Relaxed structures from a DFT study of these cases:
- an O vacancy with added S near the interface of amorphous HfO2 on amorphous In2O3
- an O vacancy near the interface of amorphous HfO2 on amorphous In2O3

They can include metastable forms and reference structures, such as a clean host or a free molecule. Learned potentials proposed many of the starting structures, and made any amorphous part.

A periodic cell (Hf40In52O157S, charge +4), relaxed in r2SCAN:
250
Lattice="11 0 0 0 11 0 0 0 26.2338" pbc="T T T"
O 10.863 9.47 0.003
Hf 5.439 5.519 0.217
Hf 7.688 8.125 0.236
O 9.493 7.171 0.323
O 5.798 9.49 0.268
O 10.888 4.543 0.392
O 1.017 0.827 0.548
O 3.747 6.478 0.496
In 9.787 0.203 0.669
In 1.682 5.679 0.718
O 7.69 0.847 0.76
O 2.653 3.682 0.958
O 2.748 9.719 1.112
In 0.698 2.865 1.321
In 5.681 0.363 1.401
In 4.244 8.307 1.373
O 3.747 1.307 1.584
O 6.373 7.239 1.595
O 8.623 9.366 1.679
O 9.851 1.986 1.896
In 10.687 8.383 1.904
In 7.887 2.878 2.005
O 5.524 4.647 1.999
O 1.481 7.34 2.105
In 2.09 0.191 2.444
O 6.071 2.056 2.638
In 4.175 3.115 2.647
O 0.936 4.826 2.82
O 8.156 4.719 3.115
O 0.153 10.245 3.067
O 1.301 2.003 3.25
O 5.592 10.242 3.281
In 6.324 6.04 3.365
O 4.258 7.536 3.398
In 7.452 9.268 3.35
In 10.083 5.429 3.539
O 9.963 7.528 3.729
In 2.358 6.525 3.772
In 10.258 1.504 3.932
O 8.22 2.014 4.089
O 3.471 4.574 4.097
In 1.559 3.669 4.547
O 7.069 7.63 4.478
O 2.655 10.627 4.491
In 6.312 1.012 4.592
O 4.324 2.06 4.629
O 10.386 3.546 4.825
In 4.225 9.127 4.836
In 0.76 9.654 5.018
O 7.847 10.45 5.023
In 8.127 3.763 5.271
O 6.294 5.078 5.303
O 2.239 8.136 5.269
O 1.271 5.675 5.471
In 8.873 7.652 5.598
O 10.693 0.545 5.712
O 9.123 5.617 5.656
In 4.705 3.764 5.794
In 3.184 0.962 6.097
O 6.663 2.508 6.22
O 5.077 10.78 6.186
O 1.831 2.645 6.337
O 10.329 8.951 6.482
O 4.605 8.011 6.689
In 8.977 10.657 6.712
In 10.748 4.93 6.771
In 2.615 6.793 6.914
In 6.008 6.421 6.955
O 4.141 5.291 7.157
O 7.481 8.04 7.167
In 0.333 1.748 7.491
O 4.171 2.422 7.513
O 9.765 3.254 7.63
O 1.92 10.99 7.588
In 5.707 9.513 7.84
In 6.047 1.564 7.954
O 1.486 5.09 8.037
O 7.467 10.939 8.247
O 10.194 0.224 8.389
O 9.778 6.117 8.439
O 1.647 7.8 8.463
In 0.457 9.479 8.479
In 2.978 3.779 8.568
O 7.129 5.442 8.572
O 4.821 0.108 9.127
In 8.14 7.411 9.072
O 1.501 2.304 9.282
In 9.017 4.166 9.374
O 6.042 8.193 9.385
In 2.74 0.516 9.515
In 0.606 6.266 9.475
O 9.651 8.909 9.606
O 6.415 2.583 9.721
In 8.836 0.083 10.028
In 6.027 4.607 10.133
O 3.986 4.771 10.055
O 1.424 10.118 10.347
O 10.711 4.676 10.536
O 9.5 2.04 10.551
In 5.432 1.167 10.968
O 3.476 1.656 11.146
In 0.453 2.784 11.086
O 7.925 4.374 11.236
O 7.957 7.443 11.206
O 0.682 7.138 11.336
In 5.643 8.023 11.352
In 9.851 8.216 11.673
O 7.24 0.746 11.809
O 5.785 5.939 11.777
In 1.964 8.756 11.774
O 4.806 10.22 11.874
O 1.97 4.303 11.958
O 9.238 10.195 11.993
In 3.74 5.432 12.088
O 3.628 7.609 12.074
In 8.419 2.601 12.332
In 0.253 5.402 12.675
In 7.753 5.947 12.71
O 0.962 1.504 12.775
In 2.871 2.512 12.976
O 10.307 3.587 12.981
O 4.603 3.602 13.112
S 3.846 10.147 13.113
O 9.655 6.777 13.292
O 6.239 8.501 13.313
O 0.396 8.956 13.254
In 7.519 10.163 13.286
In 10.671 10.889 13.378
O 3.971 0.545 13.915
O 9.294 1.412 13.957
O 7.21 3.255 13.982
O 4.201 5.991 14.254
O 1.742 3.648 14.507
O 0.976 6.307 14.473
O 6.978 5.841 14.618
Hf 0.118 2.567 14.68
Hf 5.523 4.269 14.779
Hf 4.751 8.023 14.772
O 9.011 9.234 14.776
O 7.004 0.252 15.011
Hf 10.65 7.801 15.007
O 0.534 0.492 15.222
Hf 8.022 2.181 15.544
Hf 2.54 5.462 15.508
O 9.616 3.586 15.591
In 2.26 10.571 15.718
O 1.316 8.641 15.811
O 4.128 9.711 15.837
O 6.274 8.26 15.923
Hf 5.169 0.547 16.037
O 3.761 3.901 15.986
O 5.976 2.505 16.137
O 9.424 6.439 16.235
O 3.428 7.173 16.338
Hf 7.343 6.709 16.48
O 9.156 0.851 16.61
Hf 8.261 10.035 16.551
O 3.383 1.205 16.696
O 5.82 5.291 16.71
O 0.709 2.402 16.763
O 10.224 9.638 17.17
Hf 9.452 4.617 17.301
O 1.69 4.999 17.261
O 6.306 10.693 17.396
Hf 0.038 0.619 17.545
Hf 2.563 3.041 17.492
O 8.031 3.158 17.457
Hf 2.287 8.171 17.648
O 8.011 8.31 17.731
O 1.759 10.26 17.832
Hf 6.226 3.865 17.981
O 0.537 7.339 18.145
O 7.753 5.535 18.245
O 4.438 2.988 18.512
O 10.613 4.324 18.82
Hf 9.93 8.541 18.898
O 8.408 10.353 18.878
O 1.603 1.5 18.96
O 10.112 1.458 19.114
Hf 6.521 9.657 19.133
O 2.992 6.455 19.239
O 3.252 8.98 19.326
Hf 1.133 5.693 19.387
O 5.847 7.803 19.408
O 2.182 3.827 19.53
Hf 2.891 0.009 19.584
O 4.988 10.841 19.789
O 6.032 4.424 19.977
O 9.03 7.117 19.953
Hf 0.296 2.807 20.16
Hf 7.135 6.325 20.214
O 10.536 9.836 20.277
Hf 8.909 0.543 20.487
Hf 4.097 3.481 20.47
O 7.214 1.732 20.622
O 0.476 7.318 20.65
Hf 4.005 7.483 20.558
O 3.599 1.576 20.911
O 7.109 10.156 21.076
O 0.308 4.795 21.166
O 8.402 5.041 21.278
O 1.924 10.601 21.275
O 9.611 2.403 21.365
O 5.479 6.526 21.529
Hf 5.632 0.701 21.587
O 3.23 4.672 21.843
Hf 0.83 8.945 21.795
Hf 7.469 3.399 21.874
Hf 9.862 6.441 21.868
O 1.113 2.358 21.99
O 7.781 7.522 21.997
O 5.389 2.778 22.11
O 2.773 7.894 22.075
O 9.297 0.034 22.402
O 9.99 8.434 22.656
O 4.249 10.79 22.716
Hf 2.505 0.992 22.864
Hf 8.014 9.475 22.904
Hf 1.33 4.369 22.998
O 6.478 4.697 23.204
O 0.587 6.359 23.208
Hf 10.242 1.683 23.316
Hf 6.551 6.713 23.425
O 6.758 0.266 23.498
O 8.247 2.721 23.54
Hf 4.439 4.361 23.547
O 6.155 8.749 23.673
O 0.824 0.493 23.847
O 3.003 2.779 23.763
O 9.124 6.209 23.9
O 1.15 8.927 23.861
O 10.787 3.56 23.992
O 4.628 6.364 24.071
Hf 2.628 7.233 24.101
O 2.544 5.165 24.397
Hf 5.025 10.237 24.565
Hf 10.44 7.794 24.726
O 8.561 8.956 24.806
O 3.153 0.411 24.86
O 9.35 1.038 25.035
O 3.5 8.874 24.963
Hf 7.42 1.706 25.122
In 9.359 4.619 25.249
O 4.95 3.849 25.456
O 6.92 6.498 25.453
Hf 1.745 10.104 25.545
O 5.473 1.098 25.57
O 1.213 7.22 25.618
In 3.543 2.245 25.857
O 7.824 3.514 26.162

A periodic cell (Hf40In52O157S, charge +4), relaxed in r2SCAN:
250
Lattice="11 0 0 0 11 0 0 0 26.2338" pbc="T T T"
O 10.835 9.445 0.003
Hf 5.674 5.366 0.329
O 9.509 7.117 0.295
Hf 7.685 8.066 0.264
O 5.749 9.37 0.328
O 10.911 4.515 0.428
O 3.93 6.288 0.451
O 0.978 0.81 0.566
In 1.792 5.578 0.571
In 9.754 0.173 0.699
O 7.665 0.841 0.771
O 2.663 3.603 0.979
O 2.687 9.727 1.086
In 4.026 8.183 1.242
In 5.675 0.257 1.449
In 0.687 2.833 1.376
O 3.756 1.245 1.618
O 6.614 6.955 1.57
O 8.633 9.346 1.672
In 10.798 8.292 1.859
O 9.834 1.939 1.963
O 1.679 7.271 1.98
In 7.864 2.839 2.078
O 5.609 4.51 2.119
In 2.078 0.16 2.465
O 6.083 1.931 2.693
In 4.205 3.032 2.705
O 0.996 4.784 2.839
O 0.207 10.146 3.06
O 8.179 4.663 3.168
O 1.302 1.946 3.289
O 4.336 7.459 3.278
In 6.345 6.023 3.44
In 7.54 9.309 3.396
O 5.628 10.207 3.386
In 10.117 5.34 3.526
In 2.4 6.423 3.719
O 10.133 7.45 3.694
In 10.248 1.479 4.021
O 3.522 4.534 4.123
O 8.22 2.019 4.169
O 7.21 7.622 4.436
O 2.702 10.598 4.54
In 1.612 3.613 4.569
In 6.337 1.006 4.678
O 4.331 2.062 4.693
In 4.246 9.053 4.718
O 10.448 3.487 4.837
In 0.796 9.583 5.01
O 7.903 10.475 5.07
O 2.29 8.059 5.165
In 8.142 3.763 5.348
O 6.33 5.142 5.407
O 1.347 5.614 5.491
O 9.229 5.555 5.612
In 8.988 7.571 5.57
O 10.708 0.467 5.771
In 4.762 3.777 5.852
In 3.196 0.958 6.145
O 6.649 2.552 6.288
O 5.168 10.928 6.334
O 1.815 2.636 6.4
O 4.675 8.043 6.549
O 10.423 8.877 6.483
In 10.831 4.824 6.768
In 9 10.495 6.795
In 2.619 6.777 6.884
In 6.008 6.455 7.122
O 7.657 8.089 7.139
O 4.147 5.304 7.212
In 0.331 1.674 7.546
O 4.146 2.412 7.575
O 9.787 3.166 7.616
O 1.938 0.032 7.673
In 5.732 9.483 7.796
In 5.989 1.498 7.973
O 1.463 5.143 8.126
O 9.768 5.981 8.298
O 7.474 10.904 8.32
O 1.761 7.836 8.427
O 10.17 0.127 8.505
In 0.575 9.501 8.539
In 2.955 3.818 8.556
O 7.168 5.328 8.627
In 8.244 7.33 9.02
O 5.997 7.86 9.052
O 4.803 10.938 9.232
In 9.039 4.179 9.337
O 1.528 2.323 9.355
In 0.496 6.463 9.449
In 2.772 0.563 9.61
O 10.06 8.372 9.558
O 6.443 2.406 9.768
In 8.719 0.458 10.039
O 4.035 4.552 10.132
In 6.05 4.451 10.191
O 1.467 10.157 10.44
O 9.547 2.295 10.514
O 10.65 4.856 10.578
In 5.53 0.836 11.075
In 0.474 2.982 11.077
In 5.648 8.042 11.06
O 7.921 7.633 11.153
O 3.625 1.53 11.295
O 7.919 4.46 11.252
O 3.619 7.547 11.27
O 0.753 7.155 11.425
O 5.803 6.039 11.742
In 9.903 8.306 11.667
O 7.427 1.053 11.834
In 2.068 8.718 11.772
O 9.35 10.325 11.781
O 1.956 4.411 11.971
In 3.736 5.574 11.984
O 5.966 9.855 11.976
In 8.474 2.8 12.406
In 7.75 6.07 12.63
In 0.221 5.534 12.712
O 0.993 1.639 12.771
In 2.885 2.691 12.885
O 10.327 3.701 13.036
O 4.588 3.779 13.096
In 7.591 10.393 13.159
O 9.602 6.912 13.279
O 0.447 9.058 13.281
In 10.722 10.996 13.267
S 3.308 10.598 13.46
O 3.709 9.053 13.581
O 4.509 0.523 13.914
O 9.311 1.485 13.953
O 7.18 3.288 14.052
O 3.983 6.166 14.22
O 1.749 3.684 14.53
O 6.918 5.883 14.515
O 0.841 6.361 14.582
O 8.926 9.36 14.562
Hf 0.1 2.61 14.701
Hf 5.511 4.322 14.761
O 7.019 0.321 15.005
Hf 10.622 7.984 15.057
O 0.412 0.539 15.239
Hf 4.47 7.985 15.174
Hf 2.426 5.45 15.513
O 6.36 8.35 15.506
Hf 7.996 2.203 15.583
O 9.596 3.606 15.639
In 2.179 10.614 15.725
O 1.411 8.624 15.815
Hf 5.137 0.589 16.033
O 3.759 3.986 16.02
O 5.936 2.548 16.161
O 9.346 6.496 16.219
O 4.066 9.723 16.174
Hf 7.32 6.773 16.372
Hf 8.169 10.04 16.411
O 9.105 0.823 16.643
O 3.327 1.277 16.621
O 5.794 5.4 16.644
O 3.403 7.065 16.591
O 0.675 2.43 16.784
O 10.109 9.377 16.877
Hf 9.398 4.677 17.323
O 1.61 4.984 17.278
O 6.331 10.749 17.375
Hf 10.989 0.689 17.513
Hf 2.548 3.076 17.509
O 7.976 3.208 17.479
Hf 2.199 8.232 17.717
O 7.793 8.366 17.651
Hf 6.156 3.934 17.935
O 1.595 10.307 17.853
O 7.687 5.599 18.196
O 0.478 7.354 18.166
O 4.405 3.003 18.521
O 10.55 4.35 18.846
Hf 9.823 8.574 18.808
O 8.469 10.321 18.835
O 1.588 1.561 18.961
O 10.089 1.485 19.122
Hf 6.522 9.696 19.094
O 2.934 6.503 19.274
Hf 1.091 5.704 19.411
O 5.793 7.874 19.387
O 3.153 9.047 19.354
Hf 2.841 0.067 19.607
O 2.162 3.866 19.556
O 4.96 10.85 19.785
O 5.996 4.449 19.937
O 8.984 7.171 19.903
Hf 0.266 2.83 20.183
Hf 7.098 6.35 20.176
O 10.54 9.801 20.202
Hf 8.895 0.546 20.488
Hf 4.082 3.508 20.488
Hf 3.976 7.548 20.54
O 7.208 1.74 20.633
O 0.454 7.275 20.685
O 3.578 1.596 20.926
O 7.127 10.18 21.044
O 0.265 4.778 21.194
O 8.367 5.056 21.227
O 1.867 10.653 21.287
O 9.584 2.404 21.389
O 5.442 6.536 21.446
Hf 5.618 0.707 21.585
Hf 0.788 8.955 21.754
Hf 7.454 3.416 21.884
O 3.189 4.647 21.886
Hf 9.836 6.436 21.865
O 1.086 2.365 22.011
O 7.75 7.511 21.994
O 2.735 7.965 22.041
O 5.38 2.784 22.103
O 9.312 0.019 22.391
O 9.966 8.421 22.629
O 4.233 10.801 22.728
Hf 2.481 1.002 22.882
Hf 8.004 9.471 22.907
Hf 1.309 4.356 23.026
O 6.431 4.727 23.175
O 0.625 6.366 23.192
Hf 10.209 1.692 23.343
Hf 6.43 6.751 23.372
O 6.75 0.282 23.506
O 8.211 2.746 23.569
Hf 4.41 4.359 23.588
O 6.11 8.786 23.621
O 2.984 2.775 23.794
O 1.108 8.952 23.836
O 0.801 0.523 23.891
O 9.198 6.173 23.893
O 4.501 6.402 23.873
O 10.766 3.557 24.025
Hf 2.571 7.237 24.032
O 2.5 5.151 24.478
Hf 4.991 10.219 24.575
Hf 10.429 7.779 24.71
O 8.54 8.918 24.789
O 3.138 0.397 24.865
O 3.461 8.843 24.981
O 9.309 1.049 25.061
Hf 7.381 1.716 25.147
In 9.363 4.638 25.31
O 6.87 6.522 25.358
O 4.997 3.794 25.454
Hf 1.685 10.123 25.524
O 5.462 1.025 25.613
O 1.214 7.223 25.61
In 3.561 2.207 25.887
O 7.752 3.584 26.223

A periodic cell (Hf40In52O157S, charge +2), relaxed in r2SCAN:
250
Lattice="11 0 0 0 11 0 0 0 26.2338" pbc="T T T"
Hf 7.726 8.132 0.203
Hf 5.648 5.434 0.301
O 9.53 7.17 0.27
O 5.817 9.458 0.29
O 10.972 4.575 0.382
In 1.82 5.665 0.483
O 3.935 6.388 0.499
In 9.814 0.239 0.646
O 1.035 0.841 0.575
O 7.707 0.9 0.752
O 2.702 3.671 0.984
O 2.752 9.673 1.11
In 4.254 8.262 1.315
In 5.71 0.335 1.411
In 0.733 2.911 1.39
O 3.765 1.271 1.597
O 6.56 7.124 1.604
O 8.65 9.378 1.647
O 9.877 2.004 1.913
In 10.737 8.322 1.853
In 7.892 2.855 2.032
O 1.514 7.201 2.015
O 5.607 4.562 2.083
In 2.103 0.155 2.443
O 6.092 1.995 2.675
In 4.197 3.058 2.681
O 0.945 4.716 2.878
O 0.198 10.161 3.043
O 8.205 4.663 3.157
O 1.328 1.948 3.289
O 4.292 7.477 3.332
In 7.484 9.203 3.309
O 5.623 10.186 3.273
In 6.396 5.978 3.415
In 10.123 5.379 3.575
In 2.384 6.424 3.705
O 9.971 7.486 3.688
In 10.277 1.466 3.939
O 8.238 1.958 4.113
O 3.499 4.511 4.124
O 7.072 7.606 4.482
O 2.68 10.564 4.493
In 6.333 0.937 4.615
In 1.585 3.602 4.605
O 4.344 1.99 4.655
In 4.246 9.043 4.798
O 10.41 3.462 4.891
In 0.784 9.579 4.996
O 7.872 10.379 4.994
O 2.256 8.044 5.193
In 8.177 3.677 5.346
O 6.344 5.009 5.355
O 1.274 5.615 5.472
O 9.164 5.569 5.644
In 8.877 7.596 5.587
O 10.718 0.472 5.693
In 4.759 3.684 5.82
In 3.215 0.865 6.13
O 5.094 10.675 6.172
O 6.703 2.406 6.268
O 1.873 2.578 6.392
O 10.336 8.888 6.452
O 4.59 7.925 6.655
In 8.98 10.592 6.684
In 10.754 4.882 6.803
In 2.618 6.714 6.88
In 5.991 6.345 7.027
O 4.138 5.209 7.161
O 7.494 7.938 7.156
In 0.336 1.673 7.487
O 4.217 2.329 7.495
O 9.738 3.18 7.609
O 1.93 10.9 7.598
In 5.677 9.43 7.841
In 6.062 1.486 8.028
O 1.493 4.995 8.042
O 7.46 10.839 8.239
O 10.191 0.153 8.343
O 9.789 6.052 8.447
O 1.583 7.689 8.392
In 2.941 3.625 8.525
In 0.436 9.383 8.457
O 7.133 5.296 8.579
O 4.775 0.023 9.137
In 8.129 7.314 9.071
O 1.472 2.173 9.296
O 6.007 8.03 9.303
In 9.009 4.085 9.378
In 0.632 6.161 9.503
In 2.679 0.374 9.604
O 9.601 8.868 9.583
O 6.42 2.393 9.838
In 8.86 10.985 9.975
O 4.015 4.409 10.055
In 6.036 4.455 10.159
O 1.331 9.974 10.333
O 10.71 4.541 10.485
O 9.441 1.919 10.597
In 5.295 0.999 11.06
In 0.441 2.692 11.126
O 7.914 4.314 11.238
O 7.901 7.344 11.17
O 3.354 1.5 11.293
O 0.5 7.034 11.346
O 3.413 7.226 11.272
In 5.447 7.904 11.269
In 9.723 8.202 11.675
In 1.899 8.549 11.742
O 4.497 9.928 11.68
O 5.743 5.843 11.754
O 1.897 4.186 11.944
In 3.68 5.282 11.989
O 8.992 10.181 11.969
O 6.961 0.815 12.158
In 8.295 2.549 12.35
In 0.21 5.336 12.719
In 7.669 5.904 12.722
O 0.869 1.458 12.836
O 10.204 3.563 12.965
O 4.557 3.626 13.134
O 0.191 8.954 13.141
S 3.598 9.719 13.06
In 2.861 2.439 13.158
O 9.56 6.742 13.319
O 6.1 8.449 13.251
In 7.317 10.145 13.396
In 10.451 10.88 13.379
O 9.167 1.452 13.982
O 7.179 3.391 14.049
O 4.087 6.059 14.205
O 1.585 3.793 14.464
O 0.914 6.373 14.465
O 6.855 5.963 14.623
Hf 0.05 2.576 14.658
O 3.586 1.234 14.785
Hf 5.449 4.327 14.8
Hf 4.71 8.047 14.846
O 8.911 9.306 14.757
Hf 10.55 7.839 14.922
O 6.901 0.325 15.141
O 0.343 0.507 15.211
In 2.216 10.709 15.248
Hf 2.469 5.471 15.491
O 1.246 8.796 15.544
Hf 7.939 2.229 15.586
O 9.621 3.606 15.638
O 6.298 8.402 15.911
O 3.987 9.747 15.92
O 3.669 3.903 15.961
Hf 5.004 0.693 16.202
O 5.936 2.624 16.237
O 9.371 6.494 16.216
O 3.368 7.206 16.32
Hf 7.306 6.808 16.484
O 9.101 0.917 16.632
Hf 8.195 10.112 16.576
O 0.86 2.385 16.681
O 5.772 5.41 16.723
O 10.214 9.682 17.139
Hf 9.436 4.694 17.3
O 1.726 5.057 17.325
Hf 2.22 8.478 17.339
Hf 0.026 0.686 17.493
O 8.032 3.245 17.482
O 6.287 10.699 17.485
Hf 2.572 3.102 17.614
O 1.759 10.498 17.555
O 3.753 1.19 17.668
O 8.031 8.366 17.736
Hf 6.26 4.029 18.018
O 0.645 7.461 18.058
O 7.741 5.632 18.256
O 4.412 3.48 18.533
O 10.629 4.432 18.801
Hf 9.988 8.611 18.874
O 8.454 10.4 18.883
O 1.48 1.566 19.01
O 10.041 1.588 19.074
O 3.086 9.028 19.139
Hf 6.58 9.665 19.145
Hf 2.959 0.138 19.348
Hf 1.223 5.8 19.346
O 5.868 7.809 19.283
O 3.151 6.265 19.544
O 2.133 3.852 19.586
O 9.028 7.233 19.957
O 4.954 10.617 19.95
Hf 0.248 2.901 20.142
O 6.149 4.481 20.086
Hf 7.154 6.408 20.24
O 10.596 9.956 20.212
Hf 4.033 7.691 20.448
Hf 8.914 0.627 20.463
Hf 4.111 3.648 20.502
O 7.195 1.803 20.608
O 0.483 7.44 20.555
O 3.73 1.676 20.732
O 7.175 10.238 21.09
O 0.319 4.907 21.163
O 1.985 10.732 21.22
O 8.453 5.126 21.288
O 9.583 2.496 21.378
Hf 5.625 0.761 21.55
O 5.472 6.708 21.475
Hf 0.886 9.088 21.706
Hf 7.459 3.496 21.846
Hf 9.917 6.524 21.828
O 1.109 2.449 21.986
O 3.202 4.699 21.951
O 7.795 7.582 22.028
O 2.798 8.061 21.992
O 5.375 2.85 22.157
O 9.333 0.114 22.387
O 10.029 8.522 22.608
Hf 2.466 1.047 22.829
O 4.264 10.934 22.752
Hf 8.058 9.55 22.893
Hf 1.336 4.435 22.995
O 0.708 6.48 23.138
O 6.454 4.811 23.163
Hf 10.233 1.78 23.308
Hf 6.436 6.832 23.37
O 6.791 0.344 23.534
O 8.214 2.819 23.552
Hf 4.443 4.383 23.591
O 6.165 8.856 23.66
O 0.814 0.594 23.843
O 2.997 2.814 23.802
O 1.177 9.046 23.793
O 9.291 6.27 23.896
O 4.531 6.435 23.92
O 10.778 3.649 23.99
Hf 2.621 7.311 23.968
O 2.494 5.221 24.497
Hf 5.025 10.31 24.554
Hf 10.482 7.874 24.664
O 8.602 9.011 24.793
O 3.135 0.428 24.876
O 3.528 8.9 24.927
O 9.349 1.138 25.042
Hf 7.413 1.771 25.104
In 9.392 4.713 25.292
O 6.907 6.559 25.375
O 4.995 3.858 25.476
Hf 1.768 10.093 25.543
O 5.475 1.118 25.606
O 1.281 7.369 25.576
In 3.539 2.244 25.869
O 7.789 3.647 26.206
O 10.872 9.503 26.227

A periodic cell (Hf40In52O157S, charge +2), relaxed in r2SCAN:
250
Lattice="11 0 0 0 11 0 0 0 26.2338" pbc="T T T"
O 10.9 9.508 0.008
Hf 7.725 8.164 0.217
Hf 5.509 5.534 0.28
O 9.533 7.183 0.293
O 5.851 9.499 0.253
O 10.956 4.607 0.448
O 1.081 0.857 0.541
In 9.835 0.234 0.631
O 3.836 6.506 0.553
O 7.739 0.885 0.748
In 1.769 5.739 0.684
O 2.72 3.712 0.976
O 2.814 9.723 1.098
In 0.776 2.902 1.331
In 5.737 0.375 1.379
In 4.323 8.336 1.435
O 3.803 1.317 1.579
O 6.469 7.272 1.668
O 8.668 9.373 1.673
O 9.919 2.011 1.856
In 10.714 8.377 1.895
In 7.941 2.876 2.009
O 5.575 4.652 2.055
O 1.519 7.362 2.128
In 2.148 0.19 2.422
O 6.115 2.057 2.638
In 4.207 3.111 2.672
O 1.053 4.863 2.875
O 0.198 10.256 3.047
O 8.235 4.712 3.061
O 1.399 2.009 3.242
O 5.612 10.199 3.222
In 7.442 9.164 3.303
In 6.468 5.953 3.431
O 4.245 7.532 3.425
In 10.145 5.375 3.543
O 10.016 7.494 3.731
In 2.361 6.513 3.82
In 10.33 1.471 3.867
O 8.283 1.982 4.079
O 3.543 4.534 4.169
In 6.361 0.966 4.543
O 7.125 7.578 4.504
O 2.704 10.582 4.46
O 4.379 2.003 4.64
In 1.608 3.659 4.599
O 10.465 3.478 4.725
In 4.239 9.065 4.871
O 7.85 10.401 4.946
In 0.808 9.639 4.991
In 8.289 3.616 5.429
O 6.413 5 5.404
O 2.236 8.108 5.365
O 9.224 5.526 5.622
O 1.333 5.633 5.569
In 8.943 7.555 5.617
O 10.74 0.517 5.651
In 4.805 3.703 5.817
In 3.225 0.898 6.081
O 6.723 2.37 6.226
O 5.119 10.671 6.188
O 1.892 2.632 6.393
O 10.363 8.947 6.436
In 8.989 10.639 6.601
O 4.618 7.88 6.665
In 10.773 4.962 6.91
In 2.652 6.751 7.032
In 6.049 6.316 7.125
O 7.581 7.904 7.161
O 4.195 5.176 7.263
In 0.372 1.673 7.447
O 9.66 3.138 7.374
O 4.221 2.296 7.5
O 1.929 10.937 7.524
In 5.8 9.316 7.809
In 6.035 1.361 7.9
O 1.569 5.08 8.12
O 10.055 6.476 8.231
O 7.475 10.767 8.178
O 10.177 0.178 8.287
In 0.332 9.32 8.4
In 3.002 3.668 8.512
O 7.259 5.163 8.607
O 1.712 7.759 8.692
In 8.259 7.195 9.086
O 6.034 7.707 9.122
O 4.81 10.892 9.081
O 1.528 2.224 9.306
In 8.677 3.491 9.264
In 2.715 0.439 9.49
O 6.7 2.359 9.609
O 9.571 8.885 9.649
In 0.554 5.989 9.669
In 8.865 10.91 9.919
O 10.405 4.322 9.973
O 4.071 4.071 10.22
In 6.05 4.435 10.21
O 1.274 10.116 10.224
O 9.418 1.846 10.598
In 2.114 8.371 10.844
In 5.592 0.716 10.93
O 3.686 7.128 10.89
In 0.397 2.887 11.062
O 7.899 7.288 11.222
In 5.673 7.856 11.167
O 3.605 1.084 11.301
O 7.864 4.296 11.274
O 0.428 7.164 11.358
O 1.639 4.734 11.522
O 6.36 9.8 11.514
O 5.733 5.825 11.844
In 9.672 8.267 11.816
In 3.641 5.283 11.979
O 9.091 10.34 11.961
O 6.807 1.302 12.444
In 8.371 2.654 12.393
O 0.984 1.592 12.71
In 7.659 5.787 12.844
O 10.266 3.675 12.869
In 0.228 5.532 12.94
In 3.064 2.119 13.026
O 4.454 3.596 13.135
O 4.57 8.729 13.239
S 2.877 8.793 13.227
In 10.6 10.991 13.246
In 7.359 10.441 13.269
O 9.477 6.743 13.392
O 0.09 8.999 13.359
O 9.263 1.534 13.973
O 7.265 3.72 14.187
O 1.595 3.91 14.235
O 3.902 5.931 14.225
O 3.691 0.951 14.613
Hf 0.133 2.632 14.604
O 6.447 6.311 14.566
O 8.666 9.315 14.639
Hf 5.325 4.325 14.822
O 0.721 6.402 14.78
In 2.265 10.438 14.98
O 6.891 0.387 15.135
O 0.504 0.536 15.115
Hf 4.655 7.782 15.057
Hf 10.456 8.053 15.104
Hf 7.956 2.251 15.584
O 9.703 3.611 15.65
Hf 2.34 5.427 15.552
O 1.229 8.78 15.752
O 6.316 8.5 15.861
O 3.585 3.826 15.97
O 3.913 9.648 16.085
Hf 4.955 0.607 16.213
O 5.916 2.609 16.209
O 9.216 6.475 16.229
O 3.324 7.079 16.448
Hf 7.252 6.837 16.518
Hf 8.076 10.077 16.489
O 9.128 0.852 16.565
O 0.901 2.418 16.608
O 5.749 5.374 16.707
O 10.026 9.343 16.858
Hf 9.43 4.702 17.309
Hf 0.076 0.761 17.415
O 1.679 5.002 17.397
O 8.046 3.224 17.46
Hf 2.243 8.476 17.463
O 6.274 10.724 17.488
O 3.662 1.138 17.616
Hf 2.575 3.088 17.687
O 7.855 8.353 17.798
O 1.528 10.398 17.847
Hf 6.258 3.989 18.014
O 0.631 7.459 18.16
O 7.694 5.603 18.261
O 4.425 3.412 18.556
O 10.6 4.425 18.834
Hf 9.912 8.615 18.82
O 8.501 10.375 18.804
O 1.503 1.645 18.964
O 10.085 1.553 19.038
Hf 6.581 9.667 19.145
O 3.16 9.034 19.24
Hf 2.934 0.132 19.399
Hf 1.207 5.798 19.414
O 5.842 7.829 19.386
O 3.14 6.285 19.551
O 2.151 3.87 19.654
O 9.08 7.186 19.915
O 4.98 10.71 19.907
O 6.149 4.467 20.077
Hf 0.254 2.903 20.159
Hf 7.161 6.396 20.247
O 10.524 9.877 20.242
Hf 8.954 0.583 20.432
Hf 4.119 3.64 20.536
Hf 4.037 7.642 20.546
O 7.224 1.78 20.586
O 0.538 7.385 20.689
O 3.678 1.679 20.792
O 7.213 10.219 21.053
O 0.31 4.883 21.206
O 1.944 10.727 21.22
O 9.6 2.461 21.349
O 8.451 5.115 21.294
Hf 5.648 0.756 21.548
O 5.5 6.639 21.545
Hf 7.479 3.465 21.834
Hf 0.87 9.071 21.75
Hf 9.919 6.512 21.861
O 1.105 2.439 22.009
O 3.228 4.717 21.969
O 7.823 7.577 21.994
O 5.399 2.831 22.143
O 2.805 8.02 22.083
O 9.353 0.097 22.371
O 10.032 8.505 22.65
O 4.276 10.892 22.721
Hf 2.503 1.044 22.825
Hf 8.069 9.541 22.89
Hf 1.345 4.424 23.041
O 6.493 4.759 23.201
Hf 10.261 1.753 23.293
O 0.627 6.417 23.255
Hf 6.557 6.773 23.416
O 6.802 0.305 23.492
O 8.247 2.757 23.51
Hf 4.466 4.396 23.61
O 6.194 8.807 23.654
O 0.846 0.555 23.831
O 3.015 2.816 23.803
O 1.176 8.997 23.838
O 9.171 6.273 23.904
O 10.791 3.617 24.035
O 4.634 6.411 24.064
Hf 2.654 7.288 24.059
O 2.544 5.216 24.487
Hf 5.056 10.288 24.537
Hf 10.49 7.853 24.704
O 8.604 9.012 24.805
O 3.174 0.434 24.856
O 3.545 8.911 24.924
O 9.376 1.08 25.011
Hf 7.457 1.757 25.095
In 9.412 4.721 25.306
O 4.996 3.883 25.509
O 6.928 6.547 25.464
Hf 1.799 10.107 25.537
O 5.511 1.131 25.563
O 1.283 7.338 25.633
In 3.567 2.256 25.861
O 7.875 3.564 26.164
